Relaxed surfaces of Nb14S5 (Pnma)

Miller indices refer to the conventional cell with roughly a = 18.5 Å, b = 3.4 Å, c = 19.8 Å. A slab's termination, or an adsorbate's site, needn't be the most stable one. Unless it was free, the lattice is the bulk crystal's, which may come from another functional.

A (100) slab with S6 beyond the crystal's formula (Nb56S26), relaxed in r2SCAN:
82
Lattice="3.3897 0 0 0 19.852 0 0 0 38.1406" pbc="T T F"
S 2.542 4.593 7.564
S 2.542 8.112 8.645
Nb 0.847 3.516 8.977
S 2.542 1.498 9.055
Nb 2.542 5.884 9.671
Nb 0.847 8.157 10.435
S 0.847 11.605 10.659
Nb 0.847 0.808 10.799
S 0.847 18.073 11.135
Nb 2.542 2.971 11.294
Nb 2.542 10.284 11.793
Nb 0.847 5.064 11.887
S 0.847 14.807 12.044
Nb 2.542 16.632 12.281
Nb 2.542 7.188 12.557
S 2.542 0.651 12.691
Nb 0.847 12.379 13.048
Nb 0.847 2.275 13.542
Nb 0.847 18.779 13.534
Nb 0.847 9.061 13.776
S 0.847 6.388 14.203
Nb 2.542 4.467 14.333
Nb 0.847 15.417 14.49
S 2.542 13.486 14.593
Nb 2.542 10.845 14.982
Nb 2.542 1.019 15.395
Nb 2.542 17.564 15.426
Nb 2.542 7.522 15.747
Nb 0.847 12.641 16.254
S 0.847 19.182 16.273
Nb 0.847 3.305 16.678
S 2.542 5.185 16.719
Nb 0.847 9.561 16.961
Nb 2.542 14.742 16.982
Nb 0.847 16.851 17.606
S 2.542 1.772 17.774
Nb 0.847 6.392 18.182
Nb 2.542 19.178 18.223
S 2.542 8.334 18.306
Nb 2.542 11.546 18.432
Nb 2.542 4.044 19.02
Nb 0.847 13.97 19.12
Nb 0.847 1.62 19.709
S 0.847 18.26 19.834
Nb 0.847 9.253 19.918
Nb 2.542 16.318 19.958
S 0.847 11.698 20.367
Nb 2.542 6.925 20.534
Nb 0.847 4.816 21.159
Nb 2.542 19.487 21.18
S 0.847 15.111 21.422
Nb 2.542 13.231 21.463
Nb 2.542 2.715 21.886
S 2.542 9.256 21.868
Nb 0.847 17.448 22.393
Nb 0.847 7.638 22.714
Nb 0.847 10.945 22.745
Nb 0.847 0.919 23.159
S 0.847 3.56 23.547
Nb 2.542 5.491 23.65
Nb 0.847 14.393 23.808
S 2.542 16.314 23.938
Nb 2.542 18.987 24.364
Nb 2.542 8.853 24.606
Nb 2.542 12.201 24.599
Nb 2.542 2.453 25.092
S 0.847 10.577 25.449
Nb 0.847 17.114 25.583
Nb 0.847 6.706 25.86
S 2.542 4.881 26.097
Nb 0.847 0.358 26.347
Nb 2.542 14.99 26.253
Nb 0.847 12.897 26.847
S 2.542 8.147 27.005
Nb 2.542 10.734 27.341
S 2.542 1.679 27.482
Nb 2.542 18.083 27.705
Nb 0.847 15.81 28.47
S 0.847 11.424 29.085
Nb 2.542 13.442 29.163
S 0.847 18.038 29.495
S 0.847 14.519 30.577

A (100) slab with Nb2S6 beyond the crystal's formula (Nb58S26), relaxed in r2SCAN:
84
Lattice="3.3897 0 0 0 19.852 0 0 0 38.2348" pbc="T T F"
S 2.542 4.62 7.47
Nb 0.847 6.463 7.931
S 2.542 8.258 8.574
S 2.542 1.555 9.074
Nb 0.847 3.533 9.072
Nb 2.542 5.893 9.861
Nb 0.847 8.38 10.522
S 0.847 11.234 10.507
Nb 0.847 0.834 10.834
S 0.847 18.068 11.156
Nb 2.542 2.989 11.35
Nb 2.542 10.312 11.949
Nb 0.847 5.085 11.963
S 0.847 14.768 12.035
Nb 2.542 16.601 12.284
Nb 2.542 7.226 12.647
S 2.542 0.654 12.716
Nb 0.847 12.305 13.051
Nb 0.847 18.779 13.545
Nb 0.847 2.294 13.572
Nb 0.847 9.057 13.889
S 0.847 6.393 14.28
Nb 2.542 4.486 14.41
Nb 0.847 15.404 14.486
S 2.542 13.459 14.607
Nb 2.542 10.837 15.077
Nb 2.542 1.017 15.414
Nb 2.542 17.56 15.434
Nb 2.542 7.522 15.837
Nb 0.847 12.644 16.298
S 0.847 19.177 16.283
Nb 0.847 3.31 16.714
S 2.542 5.188 16.795
Nb 2.542 14.743 17
Nb 0.847 9.565 17.053
Nb 0.847 16.845 17.613
S 2.542 1.775 17.8
Nb 2.542 19.18 18.229
Nb 0.847 6.394 18.258
S 2.542 8.334 18.398
Nb 2.542 11.56 18.496
Nb 2.542 4.041 19.078
Nb 0.847 13.967 19.157
Nb 0.847 1.634 19.739
S 0.847 18.26 19.837
Nb 0.847 9.254 20.005
Nb 2.542 16.32 19.977
S 0.847 11.701 20.435
Nb 2.542 6.92 20.622
Nb 0.847 4.817 21.235
Nb 2.542 19.491 21.182
S 0.847 15.114 21.44
Nb 2.542 13.236 21.521
Nb 2.542 2.718 21.937
S 2.542 9.251 21.952
Nb 0.847 17.448 22.398
Nb 0.847 7.634 22.801
Nb 0.847 10.942 22.82
Nb 0.847 0.911 23.158
S 0.847 3.533 23.628
Nb 2.542 5.478 23.748
Nb 0.847 14.412 23.825
S 2.542 16.319 23.955
Nb 2.542 18.983 24.346
Nb 2.542 8.853 24.69
Nb 2.542 12.22 24.663
Nb 2.542 2.379 25.184
S 0.847 10.58 25.519
Nb 0.847 17.152 25.588
Nb 0.847 6.675 25.95
S 2.542 4.842 26.199
Nb 0.847 0.386 26.286
Nb 2.542 15.011 26.271
Nb 0.847 12.915 26.884
S 2.542 8.142 27.079
Nb 2.542 10.76 27.401
S 2.542 1.308 27.728
Nb 2.542 18.306 27.712
Nb 0.847 15.819 28.374
S 0.847 11.48 29.16
Nb 2.542 13.459 29.163
S 0.847 18.184 29.661
Nb 2.542 16.389 30.304
S 0.847 14.546 30.765

A (100) slab with Nb2S10 beyond the crystal's formula (Nb114S50), relaxed in r2SCAN:
164
Lattice="6.7794 0 0 0 19.852 0 0 0 38.2348" pbc="T T F"
S 2.553 4.644 7.55
S 5.92 4.643 7.55
Nb 4.237 6.478 7.924
S 2.548 8.154 8.645
S 5.927 8.154 8.646
Nb 4.237 3.529 9.041
Nb 0.847 3.573 9.025
S 2.537 1.537 9.085
S 5.938 1.538 9.085
Nb 2.534 5.849 9.833
Nb 5.941 5.849 9.833
Nb 0.848 8.197 10.458
Nb 4.237 8.335 10.519
S 4.238 11.207 10.563
Nb 0.847 0.81 10.822
Nb 4.238 0.826 10.82
S 0.848 18.058 11.173
S 4.237 18.051 11.177
Nb 2.542 2.971 11.354
Nb 5.932 2.971 11.355
Nb 0.847 5.1 11.914
Nb 2.418 10.341 11.876
Nb 6.057 10.34 11.876
Nb 4.237 5.083 12
S 0.847 14.738 12.076
S 4.237 14.756 12.055
Nb 2.532 16.586 12.304
Nb 5.943 16.587 12.304
Nb 2.549 7.237 12.639
Nb 5.925 7.237 12.639
S 2.541 0.648 12.723
S 5.934 0.648 12.723
Nb 4.236 12.297 13.066
Nb 0.848 12.282 13.179
Nb 0.848 2.293 13.572
Nb 4.237 2.27 13.581
Nb 0.848 18.782 13.56
Nb 4.237 18.778 13.557
Nb 4.237 9.089 13.824
Nb 0.847 9.059 13.856
S 0.847 6.388 14.253
S 4.237 6.42 14.28
Nb 2.541 4.487 14.385
Nb 5.934 4.487 14.386
Nb 0.847 15.419 14.522
Nb 4.238 15.427 14.509
S 2.554 13.479 14.633
S 5.921 13.478 14.632
Nb 2.545 10.834 15.06
Nb 5.93 10.833 15.059
Nb 2.543 1.022 15.428
Nb 5.932 1.023 15.429
Nb 2.546 17.566 15.448
Nb 5.928 17.566 15.448
Nb 2.538 7.518 15.817
Nb 5.936 7.518 15.816
Nb 0.849 12.649 16.32
Nb 4.237 12.648 16.309
S 0.848 19.18 16.299
S 4.237 19.185 16.299
Nb 0.85 3.311 16.715
Nb 4.235 3.311 16.719
S 2.542 5.188 16.774
S 5.931 5.187 16.774
Nb 0.847 9.568 17.037
Nb 4.238 9.561 17.027
Nb 2.542 14.748 17.016
Nb 5.933 14.747 17.013
Nb 0.847 16.852 17.634
Nb 4.238 16.852 17.633
S 2.542 1.778 17.811
S 5.931 1.779 17.81
Nb 0.847 6.402 18.236
Nb 4.237 6.4 18.243
Nb 2.543 19.184 18.242
Nb 5.931 19.18 18.245
S 2.542 8.34 18.376
S 5.932 8.341 18.376
Nb 2.543 11.564 18.494
Nb 5.931 11.555 18.492
Nb 2.543 4.05 19.067
Nb 5.931 4.05 19.067
Nb 0.847 13.976 19.168
Nb 4.238 13.976 19.167
Nb 0.847 1.638 19.74
Nb 4.238 1.629 19.742
S 0.847 18.266 19.859
S 4.237 18.267 19.858
Nb 0.847 9.258 19.992
Nb 4.238 9.254 19.99
Nb 2.543 16.328 19.999
Nb 5.932 16.326 19.991
S 0.847 11.704 20.424
S 4.238 11.705 20.424
Nb 2.542 6.926 20.601
Nb 5.931 6.926 20.602
Nb 0.848 4.822 21.219
Nb 4.236 4.821 21.221
Nb 2.543 19.494 21.197
Nb 5.931 19.487 21.208
Nb 2.54 13.237 21.52
Nb 5.935 13.237 21.516
S 0.848 15.114 21.461
S 4.238 15.113 21.461
Nb 2.541 2.723 21.915
Nb 5.932 2.722 21.926
S 2.542 9.254 21.936
S 5.932 9.259 21.936
Nb 0.852 17.444 22.418
Nb 4.233 17.444 22.419
Nb 0.843 7.64 22.787
Nb 4.241 7.64 22.787
Nb 0.847 10.948 22.806
Nb 4.237 10.949 22.806
Nb 0.845 0.908 23.175
Nb 4.24 0.907 23.176
S 0.836 3.553 23.602
S 4.248 3.552 23.602
Nb 2.542 5.493 23.713
Nb 5.931 5.501 23.726
Nb 4.236 14.413 23.849
Nb 0.849 14.413 23.85
S 2.543 16.314 23.982
S 5.932 16.346 23.954
Nb 2.542 18.985 24.379
Nb 5.932 19.015 24.411
Nb 2.542 8.856 24.674
Nb 5.932 8.852 24.678
Nb 2.542 12.219 24.663
Nb 5.932 12.196 24.654
Nb 2.541 2.356 25.056
Nb 5.933 2.371 25.168
S 0.849 10.574 25.512
S 4.235 10.574 25.512
Nb 0.841 17.163 25.596
Nb 4.244 17.163 25.596
Nb 0.858 6.66 25.931
Nb 4.226 6.661 25.93
S 2.543 4.812 26.159
S 5.933 4.83 26.18
Nb 5.932 15.009 26.235
Nb 2.542 15.025 26.321
Nb 0.972 0.415 26.359
Nb 4.113 0.414 26.359
Nb 0.848 12.897 26.88
Nb 4.237 12.897 26.88
S 2.542 8.132 27.062
S 5.932 8.125 27.058
Nb 2.543 10.736 27.412
Nb 5.931 10.752 27.414
S 5.931 1.281 27.672
Nb 5.932 18.261 27.716
Nb 2.542 18.123 27.777
Nb 0.856 15.775 28.402
Nb 4.228 15.775 28.401
S 0.853 11.463 29.15
S 4.231 11.464 29.15
Nb 2.542 13.499 29.209
Nb 5.932 13.455 29.194
S 0.842 18.08 29.589
S 4.242 18.079 29.589
Nb 5.932 16.404 30.311
S 0.836 14.57 30.685
S 4.249 14.569 30.685

A (100) slab with S6 beyond the crystal's formula (Nb84S36), relaxed in r2SCAN:
120
Lattice="3.3897 0 0 0 19.852 0 0 0 47.5249" pbc="T T F"
S 2.542 5.047 7.389
Nb 0.847 3.238 7.902
S 2.542 1.481 8.599
Nb 0.847 6.243 8.955
S 2.542 8.011 9.083
Nb 2.542 3.936 9.821
Nb 0.847 1.485 10.527
S 0.847 18.527 10.571
Nb 2.542 6.921 11.307
S 0.847 11.841 11.253
Nb 0.847 4.834 11.916
Nb 2.542 19.471 12.003
S 0.847 15.091 12.073
Nb 2.542 13.267 12.334
Nb 2.542 2.712 12.631
S 2.542 9.218 12.661
Nb 0.847 17.488 13.113
Nb 0.847 7.625 13.521
Nb 0.847 10.966 13.524
Nb 0.847 0.888 13.918
S 0.847 3.549 14.262
Nb 2.542 5.45 14.387
Nb 0.847 14.404 14.518
S 2.542 16.35 14.66
Nb 2.542 18.96 15.117
Nb 2.542 8.911 15.375
Nb 2.542 12.201 15.412
Nb 2.542 2.415 15.847
S 0.847 10.589 16.255
Nb 0.847 17.143 16.353
Nb 0.847 6.642 16.69
S 2.542 4.756 16.777
Nb 2.542 15.034 17.024
Nb 0.847 0.37 17.075
Nb 0.847 12.937 17.607
S 2.542 8.169 17.778
Nb 0.847 3.532 18.241
Nb 2.542 10.614 18.197
S 2.542 1.602 18.404
Nb 2.542 18.22 18.53
Nb 2.542 5.901 19.045
Nb 0.847 15.804 19.191
Nb 0.847 8.338 19.71
S 0.847 11.52 19.825
Nb 0.847 0.683 20.021
Nb 2.542 13.463 20
S 0.847 18.078 20.455
Nb 2.542 3.012 20.616
Nb 0.847 5.125 21.175
Nb 2.542 10.33 21.181
S 0.847 14.661 21.486
Nb 2.542 16.537 21.545
Nb 2.542 7.243 21.882
S 2.542 0.669 21.966
Nb 0.847 12.329 22.441
Nb 0.847 2.29 22.817
Nb 0.847 18.827 22.83
Nb 0.847 9.052 23.151
S 0.847 6.4 23.514
Nb 2.542 4.494 23.637
Nb 0.847 15.358 23.888
S 2.542 13.452 24.01
Nb 2.542 10.8 24.374
Nb 2.542 1.025 24.695
Nb 2.542 17.562 24.708
Nb 2.542 7.523 25.084
Nb 0.847 12.608 25.643
S 0.847 19.183 25.559
Nb 0.847 3.315 25.98
S 2.542 5.191 26.039
Nb 0.847 9.522 26.343
Nb 2.542 14.727 26.349
Nb 0.847 16.84 26.908
S 2.542 1.774 27.07
Nb 0.847 6.389 27.525
Nb 2.542 19.169 27.504
S 2.542 8.332 27.699
Nb 2.542 11.514 27.815
Nb 2.542 4.048 28.334
Nb 0.847 13.951 28.48
Nb 0.847 1.632 28.995
S 0.847 18.25 29.121
Nb 0.847 9.238 29.327
Nb 2.542 16.32 29.284
S 0.847 11.683 29.747
Nb 2.542 6.915 29.917
Nb 2.542 19.482 30.45
Nb 0.847 4.818 30.501
S 0.847 15.096 30.748
Nb 2.542 13.21 30.835
Nb 2.542 2.709 31.172
S 2.542 9.263 31.27
Nb 0.847 17.437 31.678
Nb 0.847 7.651 32.113
Nb 0.847 10.941 32.15
Nb 0.847 0.892 32.408
S 0.847 3.502 32.865
Nb 2.542 5.448 33.007
Nb 0.847 14.402 33.138
S 2.542 16.302 33.262
Nb 2.542 18.964 33.607
Nb 2.542 8.886 34.001
Nb 2.542 12.227 34.004
Nb 2.542 2.364 34.412
S 0.847 10.634 34.864
Nb 0.847 17.14 34.894
Nb 0.847 6.585 35.191
Nb 0.847 0.381 35.522
S 2.542 4.761 35.452
Nb 2.542 15.018 35.608
Nb 0.847 12.931 36.218
S 2.542 8.011 36.272
S 2.542 1.325 36.954
Nb 2.542 18.367 36.998
Nb 0.847 15.916 37.704
S 0.847 11.841 38.442
Nb 2.542 13.609 38.57
S 0.847 18.371 38.926
Nb 2.542 16.614 39.622
S 0.847 14.805 40.136

A (100) slab with S10 beyond the crystal's formula (Nb112S50), relaxed in r2SCAN:
162
Lattice="6.7794 0 0 0 19.852 0 0 0 38.1406" pbc="T T F"
S 5.932 4.658 7.619
S 2.544 4.751 7.703
S 5.931 8.259 8.752
Nb 0.839 3.552 9.019
Nb 4.247 3.551 9.02
S 5.932 1.539 9.054
S 2.543 1.556 9.058
Nb 5.934 5.97 9.689
Nb 2.54 5.975 9.815
Nb 0.874 8.232 10.518
Nb 4.208 8.231 10.519
S 0.845 11.496 10.608
S 4.239 11.497 10.608
Nb 0.861 0.82 10.784
Nb 4.225 0.82 10.784
S 0.848 18.069 11.119
S 4.237 18.069 11.119
Nb 2.543 2.996 11.31
Nb 5.932 2.99 11.301
Nb 5.931 10.233 11.809
Nb 2.542 10.262 11.826
Nb 0.848 5.093 11.895
Nb 4.236 5.094 11.893
S 0.847 14.783 12.014
S 4.238 14.782 12.014
Nb 2.542 16.614 12.254
Nb 5.932 16.615 12.254
Nb 2.542 7.202 12.625
Nb 5.932 7.198 12.584
S 2.542 0.649 12.68
S 5.932 0.652 12.673
Nb 0.827 12.329 13.02
Nb 4.258 12.329 13.02
Nb 0.847 2.274 13.536
Nb 4.238 2.275 13.537
Nb 0.847 18.773 13.515
Nb 4.238 18.773 13.515
Nb 0.843 9.046 13.823
Nb 4.241 9.045 13.823
S 0.844 6.376 14.242
S 4.24 6.375 14.241
Nb 5.932 4.466 14.347
Nb 2.542 4.472 14.352
Nb 0.848 15.4 14.462
Nb 4.236 15.399 14.462
S 2.542 13.455 14.56
S 5.932 13.469 14.574
Nb 2.542 10.831 15.001
Nb 5.932 10.832 15.001
Nb 2.542 1.004 15.381
Nb 5.932 1.011 15.384
Nb 2.542 17.552 15.401
Nb 5.932 17.553 15.401
Nb 2.542 7.505 15.784
Nb 5.932 7.509 15.784
Nb 0.849 12.63 16.244
Nb 4.236 12.631 16.244
S 0.848 19.169 16.253
S 4.237 19.169 16.251
Nb 0.843 3.295 16.677
Nb 4.241 3.294 16.676
S 2.542 5.168 16.742
S 5.932 5.17 16.737
Nb 0.847 9.553 16.989
Nb 4.238 9.553 16.99
Nb 2.542 14.73 16.957
Nb 5.932 14.731 16.96
Nb 0.848 16.836 17.582
Nb 4.237 16.836 17.58
S 2.542 1.76 17.766
S 5.932 1.758 17.766
Nb 0.845 6.375 18.206
Nb 4.239 6.375 18.206
Nb 2.543 19.165 18.203
Nb 5.931 19.165 18.201
S 2.542 8.317 18.329
S 5.932 8.316 18.331
Nb 2.542 11.546 18.439
Nb 5.932 11.546 18.438
Nb 2.542 4.029 19.034
Nb 5.932 4.028 19.033
Nb 0.847 13.955 19.107
Nb 4.237 13.954 19.108
Nb 0.847 1.62 19.702
Nb 4.237 1.62 19.703
S 0.848 18.243 19.811
S 4.237 18.242 19.809
Nb 0.847 9.239 19.938
Nb 4.238 9.239 19.939
Nb 2.545 16.301 19.935
Nb 5.93 16.301 19.935
S 0.847 11.686 20.375
S 4.237 11.684 20.374
Nb 2.542 6.91 20.559
Nb 5.933 6.91 20.561
Nb 0.847 4.804 21.183
Nb 4.237 4.805 21.18
Nb 2.543 19.479 21.151
Nb 5.932 19.479 21.151
S 0.847 15.094 21.398
S 4.237 15.096 21.404
Nb 2.546 13.221 21.464
Nb 5.928 13.22 21.465
Nb 2.541 2.705 21.896
Nb 5.933 2.705 21.896
S 2.542 9.243 21.887
S 5.932 9.243 21.889
Nb 0.848 17.431 22.357
Nb 4.237 17.435 22.357
Nb 0.848 7.626 22.74
Nb 4.237 7.627 22.74
Nb 0.847 10.93 22.759
Nb 4.237 10.937 22.756
Nb 0.848 0.905 23.14
Nb 4.237 0.906 23.14
S 0.848 3.529 23.58
S 4.237 3.543 23.567
Nb 2.542 5.474 23.679
Nb 5.933 5.474 23.679
Nb 0.847 14.398 23.789
Nb 4.237 14.392 23.794
S 2.545 16.302 23.899
S 5.929 16.301 23.899
Nb 2.547 18.972 24.318
Nb 5.928 18.971 24.318
Nb 2.543 8.847 24.626
Nb 5.931 8.847 24.626
Nb 2.543 12.2 24.604
Nb 5.931 12.201 24.604
Nb 2.563 2.403 25.12
Nb 5.912 2.403 25.12
S 0.847 10.575 25.461
S 4.237 10.578 25.467
Nb 0.848 17.128 25.516
Nb 4.237 17.123 25.557
Nb 0.847 6.688 25.887
Nb 4.237 6.689 25.887
S 2.543 4.857 26.126
S 5.931 4.857 26.126
Nb 2.542 15.019 26.246
Nb 5.933 15.02 26.248
Nb 0.848 0.336 26.315
Nb 4.238 0.307 26.332
Nb 0.847 12.922 26.83
Nb 4.237 12.916 26.84
S 2.542 8.143 27.022
S 5.933 8.143 27.022
Nb 2.529 10.746 27.356
Nb 5.945 10.746 27.356
S 2.545 1.57 27.533
S 5.931 1.571 27.533
Nb 2.515 18.158 27.623
Nb 5.961 18.157 27.622
Nb 0.849 15.901 28.325
Nb 4.235 15.896 28.451
S 0.847 11.482 29.083
S 4.237 11.465 29.086
Nb 2.551 13.478 29.122
Nb 5.922 13.477 29.121
S 4.239 18.185 29.388
S 0.846 14.677 30.438
S 4.237 14.584 30.522

A (100) slab with S10 beyond the crystal's formula (Nb112S50), relaxed in r2SCAN:
162
Lattice="6.7794 0 0 0 19.852 0 0 0 38.1406" pbc="T T F"
S 5.932 4.549 7.624
S 2.543 7.988 8.628
S 5.932 8.159 8.654
S 2.542 1.666 9.022
S 5.932 1.385 9.106
Nb 0.844 3.561 9.094
Nb 4.241 3.561 9.094
Nb 2.542 5.777 9.684
Nb 5.933 5.943 9.682
Nb 0.862 8.145 10.432
Nb 4.223 8.145 10.432
S 0.86 11.602 10.656
S 4.225 11.602 10.656
Nb 0.912 0.799 10.796
Nb 4.173 0.799 10.795
S 0.858 18.068 11.131
S 4.227 18.068 11.131
Nb 2.542 2.982 11.336
Nb 5.932 2.973 11.281
Nb 2.542 10.259 11.788
Nb 5.932 10.29 11.782
Nb 0.85 5.072 11.908
Nb 4.234 5.072 11.908
S 0.845 14.8 12.037
S 4.239 14.8 12.037
Nb 2.542 16.621 12.281
Nb 5.932 16.629 12.269
S 5.932 0.653 12.645
Nb 2.542 7.175 12.566
Nb 5.932 7.187 12.569
S 2.543 0.641 12.719
Nb 0.831 12.375 13.043
Nb 4.253 12.374 13.043
Nb 0.839 2.275 13.546
Nb 4.246 2.275 13.547
Nb 0.843 18.778 13.527
Nb 4.242 18.778 13.527
Nb 0.847 9.059 13.776
Nb 4.237 9.059 13.776
S 0.847 6.387 14.217
S 4.238 6.387 14.217
Nb 2.542 4.465 14.36
Nb 5.932 4.465 14.352
Nb 0.847 15.418 14.483
Nb 4.238 15.417 14.483
S 2.543 13.48 14.581
S 5.931 13.49 14.593
Nb 2.542 10.841 14.974
Nb 5.932 10.844 14.983
Nb 2.542 1.017 15.393
Nb 5.932 1.014 15.388
Nb 2.542 17.566 15.422
Nb 5.932 17.566 15.422
Nb 2.542 7.525 15.754
Nb 5.932 7.527 15.755
Nb 0.848 12.64 16.248
Nb 4.236 12.64 16.248
S 0.847 19.182 16.269
S 4.238 19.182 16.27
Nb 0.85 3.315 16.677
Nb 4.234 3.315 16.677
S 2.542 5.193 16.733
S 5.932 5.192 16.733
Nb 0.848 9.564 16.963
Nb 4.236 9.564 16.962
Nb 2.542 14.741 16.973
Nb 5.932 14.742 16.976
Nb 0.848 16.851 17.6
Nb 4.237 16.851 17.599
S 2.542 1.775 17.774
S 5.932 1.774 17.768
Nb 0.847 6.4 18.192
Nb 4.237 6.399 18.192
Nb 2.542 19.182 18.217
Nb 5.933 19.181 18.216
S 2.542 8.341 18.312
S 5.932 8.34 18.312
Nb 2.543 11.545 18.431
Nb 5.93 11.546 18.429
Nb 2.542 4.045 19.027
Nb 5.932 4.043 19.026
Nb 0.848 13.971 19.114
Nb 4.237 13.969 19.115
Nb 0.846 1.619 19.71
Nb 4.239 1.621 19.711
S 0.848 18.267 19.829
S 4.237 18.266 19.829
Nb 0.848 9.256 19.924
Nb 4.236 9.255 19.925
Nb 2.543 16.326 19.949
Nb 5.932 16.325 19.949
S 0.847 11.701 20.366
S 4.237 11.7 20.372
Nb 2.542 6.926 20.541
Nb 5.932 6.925 20.541
Nb 0.847 4.815 21.168
Nb 4.237 4.816 21.164
Nb 2.542 19.49 21.178
Nb 5.933 19.49 21.178
S 0.848 15.119 21.407
S 4.237 15.118 21.408
Nb 2.539 13.241 21.463
Nb 5.935 13.241 21.463
Nb 2.541 2.714 21.892
Nb 5.933 2.714 21.892
S 2.542 9.256 21.871
S 5.932 9.256 21.871
Nb 0.847 17.451 22.387
Nb 4.237 17.453 22.385
Nb 0.847 7.64 22.719
Nb 4.237 7.64 22.719
Nb 0.848 10.942 22.748
Nb 4.237 10.94 22.752
Nb 0.848 0.915 23.166
Nb 4.237 0.918 23.157
S 4.238 3.564 23.548
S 0.847 3.554 23.559
Nb 2.543 5.492 23.657
Nb 5.931 5.491 23.657
Nb 0.848 14.391 23.781
Nb 4.237 14.391 23.788
S 2.543 16.313 23.924
S 5.931 16.313 23.923
Nb 2.542 18.985 24.365
Nb 5.932 18.985 24.365
Nb 2.547 8.852 24.614
Nb 5.927 8.852 24.614
Nb 2.55 12.201 24.594
Nb 5.924 12.201 24.594
Nb 2.558 2.449 25.098
Nb 5.916 2.448 25.098
S 0.847 10.566 25.421
S 4.237 10.579 25.495
Nb 0.847 17.101 25.575
Nb 4.237 17.113 25.572
Nb 0.847 6.695 25.86
Nb 4.237 6.703 25.871
S 2.545 4.875 26.103
S 5.93 4.874 26.103
Nb 2.539 14.998 26.233
Nb 5.935 14.998 26.233
Nb 0.847 0.333 26.353
Nb 4.237 0.364 26.358
Nb 0.847 12.908 26.804
Nb 4.237 12.899 26.86
S 2.532 8.142 27.009
S 5.943 8.142 27.009
Nb 2.478 10.725 27.345
Nb 5.996 10.724 27.345
S 2.53 1.676 27.485
S 5.944 1.676 27.484
Nb 2.527 18.071 27.709
Nb 5.946 18.071 27.709
Nb 0.847 15.703 28.457
Nb 4.236 15.869 28.458
S 4.237 11.311 29.034
Nb 2.546 13.487 29.047
Nb 5.928 13.487 29.046
S 0.847 11.592 29.118
S 0.847 17.914 29.513
S 4.237 18.085 29.486
S 4.237 14.475 30.516
